Relaxed structures from a DFT study of Al on Ga's site in InGaZnO4 (P2/m)

They can include metastable forms and reference structures, such as a clean host or a free molecule. Learned potentials proposed many of the starting structures, and made any amorphous part.

A periodic cell (AlGa47In48O192Zn48), relaxed in r2SCAN:
336
Lattice="17.2743 0 0 -1.7533 0 -17.1954 -7.7605 13.1835 8.5977" pbc="T T T"
O 2.968 0.001 -16.162
O 8.727 0.001 -16.169
O 14.487 0 -16.164
Ga 2.057 1.648 -15.965
Ga 7.813 1.648 -15.971
Ga 13.573 1.648 -15.966
Zn -0.811 0.001 -15.888
Zn 4.944 0.001 -15.894
Zn 10.703 0 -15.889
O 2.057 1.648 -14.019
O 7.815 1.648 -14.027
O 13.57 1.648 -14.023
O -0.85 0.001 -13.905
O 10.663 0.001 -13.907
O -0.85 3.296 -13.905
O 4.904 3.299 -13.91
O 10.663 3.295 -13.907
In 3.006 0.001 -12.893
In 8.762 0.001 -12.897
In 14.52 0 -12.896
In 0.126 1.648 -12.892
In 5.884 1.648 -12.913
In 11.641 1.648 -12.894
In -2.754 3.296 -12.896
In 3.006 3.295 -12.893
In 8.762 3.296 -12.897
In 0.126 4.944 -12.893
In 5.882 4.943 -12.896
In 11.64 4.944 -12.896
In 3.004 6.591 -12.892
In 8.761 6.591 -12.894
O 1.106 0.001 -11.88
O 6.857 0.007 -11.888
O 12.618 0 -11.885
O 1.106 3.296 -11.88
O 6.857 3.29 -11.888
O 12.618 3.296 -11.885
O -4.657 6.592 -11.885
O 1.102 6.592 -11.883
O 6.858 6.589 -11.882
O -1.805 1.648 -11.769
O 3.968 1.648 -11.762
O 9.708 1.648 -11.765
O -1.805 4.944 -11.768
O 3.955 4.94 -11.761
O 9.709 4.941 -11.767
O -1.805 8.24 -11.769
O 3.953 8.24 -11.768
O 9.711 8.24 -11.769
Zn 1.064 0.003 -9.899
Zn 6.816 0.013 -9.911
Zn 12.576 0 -9.903
Zn 1.064 3.294 -9.899
Zn 6.816 3.283 -9.912
Zn 12.576 3.296 -9.903
Zn -4.698 6.591 -9.903
Zn 1.062 6.591 -9.901
Zn 6.819 6.586 -9.9
Zn -4.697 9.889 -9.904
Zn 1.061 9.888 -9.904
Zn 6.819 9.886 -9.902
Ga -1.808 1.648 -9.826
Ga 3.967 1.648 -9.821
Ga 9.706 1.648 -9.822
Ga -1.806 4.944 -9.825
Ga 3.954 4.94 -9.817
Ga 9.705 4.943 -9.824
Ga -1.808 8.24 -9.826
Ga 3.951 8.239 -9.825
Ga 9.709 8.24 -9.826
O 3.044 0.011 -9.613
O 8.786 0 -9.621
O 14.552 0 -9.626
O -2.722 3.296 -9.627
O 3.044 3.285 -9.613
O 8.786 3.296 -9.621
O -2.721 6.592 -9.626
O 3.039 6.589 -9.627
O 8.795 6.593 -9.628
O -2.72 9.889 -9.63
O 3.037 9.887 -9.626
O 8.796 9.889 -9.627
O 0.04 1.648 -9.522
O 5.806 1.648 -9.462
O 11.555 1.648 -9.523
O 0.043 4.942 -9.52
O 5.807 4.929 -9.514
O 11.554 4.944 -9.52
O -5.716 8.241 -9.521
O 0.041 8.239 -9.52
O 5.8 8.236 -9.52
O -5.715 11.54 -9.525
O 0.039 11.536 -9.524
O 5.8 11.535 -9.521
O -1.796 1.648 -7.673
O 9.716 1.648 -7.677
O -1.793 4.943 -7.673
O 3.963 4.942 -7.676
O 9.713 4.938 -7.674
O -1.797 8.241 -7.673
O 3.963 8.239 -7.673
O 9.721 8.239 -7.673
O -7.552 11.536 -7.674
O -1.796 11.536 -7.674
O 3.963 11.536 -7.673
O 0.973 0.003 -7.569
O 12.48 0.001 -7.568
O 4.025 1.648 -7.636
O 0.973 3.293 -7.569
O 12.481 3.296 -7.568
O -4.794 6.591 -7.567
O 0.967 6.592 -7.566
O 6.723 6.581 -7.57
O -4.792 9.889 -7.568
O 0.966 9.889 -7.567
O 6.724 9.884 -7.567
O 6.686 0.053 -7.538
O 6.686 3.244 -7.537
Ga 0.054 1.648 -7.367
Al 5.81 1.648 -7.374
Ga 11.565 1.648 -7.368
Ga 0.057 4.941 -7.367
Ga 5.814 4.923 -7.371
Ga 11.564 4.942 -7.368
Ga -5.705 8.24 -7.367
Ga 0.053 8.24 -7.368
Ga 5.813 8.233 -7.368
Ga -5.704 11.538 -7.367
Ga 0.052 11.537 -7.37
Ga 5.812 11.534 -7.368
Zn 2.957 0.016 -7.296
Zn 8.677 0.006 -7.301
Zn 14.458 0 -7.291
Zn -2.817 3.296 -7.291
Zn 2.957 3.28 -7.296
Zn 8.677 3.29 -7.301
Zn -2.816 6.591 -7.291
Zn 2.945 6.589 -7.29
Zn 8.7 6.591 -7.291
Zn -2.816 9.89 -7.29
Zn 2.943 9.887 -7.29
Zn 8.701 9.888 -7.291
O 5.807 1.648 -5.486
O 0.05 1.648 -5.425
O 11.566 1.648 -5.427
O 0.051 4.943 -5.425
O 5.808 4.946 -5.43
O 11.565 4.944 -5.426
O -5.706 8.242 -5.425
O 0.05 8.241 -5.425
O 5.81 8.238 -5.426
O -5.705 11.536 -5.422
O 0.051 11.538 -5.425
O 5.81 11.535 -5.425
O 8.662 -0.001 -5.318
O 14.418 0 -5.309
O 2.899 3.3 -5.315
O 8.662 3.297 -5.318
O 14.418 3.297 -5.309
O -2.856 6.593 -5.309
O 2.902 6.593 -5.309
O 8.66 6.593 -5.31
O -2.856 9.89 -5.307
O 2.902 9.889 -5.308
O 8.662 9.889 -5.309
O -2.857 13.182 -5.312
In 1.001 0.001 -4.298
In 6.754 0.008 -4.327
In 12.516 0 -4.299
In 3.886 1.648 -4.329
In 9.636 1.648 -4.304
In 15.395 1.648 -4.298
In 1.001 3.295 -4.298
In 6.754 3.289 -4.327
In 12.516 3.296 -4.299
In -1.879 4.944 -4.298
In 3.879 4.943 -4.3
In 9.635 4.943 -4.3
In -4.758 6.592 -4.299
In 1 6.592 -4.299
In 6.759 6.59 -4.298
In -1.879 8.241 -4.297
In 3.88 8.24 -4.298
In 9.638 8.24 -4.299
In -4.757 9.889 -4.294
In 1 9.889 -4.297
In 6.76 9.887 -4.299
In -7.635 11.536 -4.296
In -1.878 11.537 -4.298
In 3.88 11.536 -4.298
O 4.86 0.008 -3.302
O 10.613 0.002 -3.29
O 16.373 0 -3.287
O -0.902 3.296 -3.287
O 4.86 3.288 -3.303
O 10.613 3.295 -3.29
O -0.901 6.593 -3.287
O 4.856 6.59 -3.288
O 10.614 6.592 -3.288
O -6.659 9.888 -3.286
O -0.902 9.891 -3.285
O 4.857 9.888 -3.287
O 1.956 1.648 -3.177
O 7.701 1.648 -3.185
O 13.466 1.648 -3.172
O 1.951 4.944 -3.172
O 7.705 4.937 -3.178
O 13.466 4.945 -3.171
O -3.808 8.24 -3.17
O 1.95 8.24 -3.171
O 7.708 8.24 -3.171
O -3.805 11.54 -3.163
O 1.948 11.539 -3.17
O 7.709 11.536 -3.17
Zn 4.816 0.003 -1.32
Zn 10.574 0 -1.308
Zn 16.334 0 -1.306
Zn -0.94 3.297 -1.305
Zn 4.816 3.293 -1.32
Zn 10.574 3.296 -1.309
Zn -0.941 6.594 -1.305
Zn 4.817 6.59 -1.306
Zn 10.574 6.592 -1.307
Zn -0.942 9.894 -1.302
Zn 4.816 9.889 -1.305
Zn 10.576 9.889 -1.304
Ga 1.952 1.648 -1.236
Ga 7.703 1.648 -1.241
Ga 13.464 1.648 -1.229
Ga 1.95 4.943 -1.229
Ga 7.705 4.942 -1.237
Ga 13.464 4.945 -1.229
Ga -3.81 8.241 -1.227
Ga 1.949 8.24 -1.229
Ga 7.706 8.24 -1.229
Ga -3.807 11.54 -1.219
Ga 1.945 11.536 -1.226
Ga 7.707 11.536 -1.227
O 1.037 0.002 -1.031
O 6.791 0.002 -1.031
O 12.551 0 -1.03
O 1.037 3.295 -1.031
O 6.791 3.295 -1.031
O 12.551 3.296 -1.03
O 1.036 6.591 -1.029
O 6.794 6.591 -1.033
O 12.551 6.593 -1.029
O -4.721 9.891 -1.03
O 1.035 9.887 -1.03
O 6.793 9.888 -1.028
O 3.799 1.648 -0.925
O 9.55 1.648 -0.93
O 15.314 1.648 -0.923
O -1.961 4.945 -0.923
O 3.799 4.94 -0.927
O 9.553 4.944 -0.927
O -1.96 8.245 -0.923
O 3.797 8.239 -0.924
O 9.555 8.241 -0.923
O 3.793 11.536 -0.923
O 9.557 11.538 -0.923
O -1.954 11.551 -0.916
O 1.962 1.648 0.926
O 7.718 1.648 0.926
O 13.477 1.648 0.924
O 1.962 4.944 0.924
O 7.718 4.944 0.923
O 13.476 4.944 0.925
O -3.797 8.242 0.925
O 1.96 8.241 0.925
O 7.717 8.239 0.925
O -3.797 11.538 0.921
O 1.953 11.542 0.924
O 7.72 11.537 0.925
O -1.035 3.297 1.031
O 4.722 3.296 1.033
O 10.48 3.296 1.027
O -1.036 6.596 1.03
O 4.722 6.591 1.029
O 10.48 6.591 1.03
O -1.037 9.9 1.028
O 4.72 9.89 1.031
O 10.481 9.888 1.031
Ga -1.948 4.946 1.229
Ga 3.81 4.942 1.231
Ga 9.566 4.944 1.228
Ga -1.948 8.248 1.23
Ga 3.809 8.24 1.231
Ga 9.566 8.24 1.23
Ga 3.803 11.538 1.23
Ga 9.57 11.539 1.23
Ga -1.946 11.557 1.227
Zn 0.942 3.295 1.308
Zn 6.697 3.296 1.301
Zn 12.456 3.296 1.306
Zn 0.941 6.592 1.307
Zn 6.698 6.59 1.308
Zn 12.457 6.593 1.307
Zn -4.816 9.891 1.308
Zn 0.939 9.889 1.308
Zn 6.698 9.889 1.307
O -1.951 4.945 3.172
O 3.809 4.944 3.175
O 9.564 4.943 3.172
O -1.95 8.242 3.172
O 3.808 8.238 3.173
O 9.564 8.239 3.173
O -1.952 11.534 3.168
O 3.805 11.536 3.172
O 9.565 11.537 3.172
O 0.901 6.591 3.289
O 6.657 6.59 3.291
O 12.416 6.591 3.289
O -4.858 9.887 3.289
O 0.9 9.887 3.289
O 6.658 9.887 3.289
O -4.862 13.18 3.282
In -1.001 6.593 4.299
In -3.88 8.24 4.299
In 1.878 8.24 4.3
In 7.635 8.239 4.301
In -1.002 9.89 4.3
In 4.756 9.888 4.299
In 10.514 9.888 4.299
In -3.881 11.537 4.297
In 1.875 11.537 4.298
In 7.635 11.536 4.299
O -2.904 9.89 5.309
O 2.854 9.889 5.31
O 8.612 9.887 5.311
O -5.809 11.536 5.426
O -0.056 11.543 5.42
O 5.705 11.536 5.426
Ga -5.811 11.537 7.368
Ga -0.056 11.538 7.361
Ga 5.704 11.535 7.369
